Relaxed structures from a DFT study of the reaction HCOOH* → HCO* + OH* on Mo(110) precovered with 5.3 Br per nm²

They can include metastable forms and reference structures, such as a clean host or a free molecule. Learned potentials proposed many of the starting structures, and made any amorphous part.

A slab (Br6Mo64), relaxed in rev-vdW-DF2 with the first 32 atoms held:
70
Lattice="10.9074 0 0 -3.6358 10.2836 0 0 0 22.5" pbc="T T F"
Mo 0 0 6
Mo 2.727 0 6
Mo 5.454 0 6
Mo 8.181 0 6
Mo -0.909 2.571 6
Mo 1.818 2.571 6
Mo 4.545 2.571 6
Mo 7.272 2.571 6
Mo -1.818 5.142 6
Mo 0.909 5.142 6
Mo 3.636 5.142 6
Mo 6.363 5.142 6
Mo -2.727 7.713 6
Mo 0 7.713 6
Mo 2.727 7.713 6
Mo 5.454 7.713 6
Mo 0.909 1.285 8.226
Mo 3.636 1.285 8.226
Mo 6.363 1.285 8.226
Mo 9.089 1.285 8.226
Mo 0 3.856 8.226
Mo 2.727 3.856 8.226
Mo 5.454 3.856 8.226
Mo 8.181 3.856 8.226
Mo -0.909 6.427 8.226
Mo 1.818 6.427 8.226
Mo 4.545 6.427 8.226
Mo 7.272 6.427 8.226
Mo -1.818 8.998 8.226
Mo 0.909 8.998 8.226
Mo 3.636 8.998 8.226
Mo 6.363 8.998 8.226
Mo 8.19 0.014 10.439
Mo 4.54 2.59 10.448
Mo -1.817 5.153 10.434
Mo 1.813 2.564 10.471
Mo 7.269 2.576 10.462
Mo 9.996 2.569 10.476
Mo 0.915 5.117 10.457
Mo 3.641 5.147 10.465
Mo 6.367 5.134 10.453
Mo -0.004 7.722 10.486
Mo 2.721 7.722 10.463
Mo 5.46 7.723 10.457
Mo 8.171 7.71 10.459
Mo -0.899 10.281 10.473
Mo 1.805 10.273 10.468
Mo 7.277 10.26 10.462
Mo 9.154 1.226 12.626
Mo 0.874 1.334 12.615
Mo 3.696 1.267 12.601
Mo 6.354 1.337 12.601
Mo 5.462 3.832 12.611
Mo -0.062 3.926 12.616
Mo 8.15 3.891 12.645
Mo -0.872 6.392 12.597
Mo 4.547 6.388 12.582
Mo 7.343 6.391 12.61
Mo 1.785 6.458 12.602
Mo 3.653 8.945 12.606
Mo 6.264 9.048 12.636
Mo 2.721 3.859 12.707
Mo -1.811 8.991 12.679
Mo 0.895 8.996 12.73
Br 7.859 2.165 14.726
Br 7.424 8.019 14.735
Br 1.101 2.979 14.756
Br 4.364 4.769 14.778
Br 2.378 8 14.76
Br -0.451 10.121 14.78
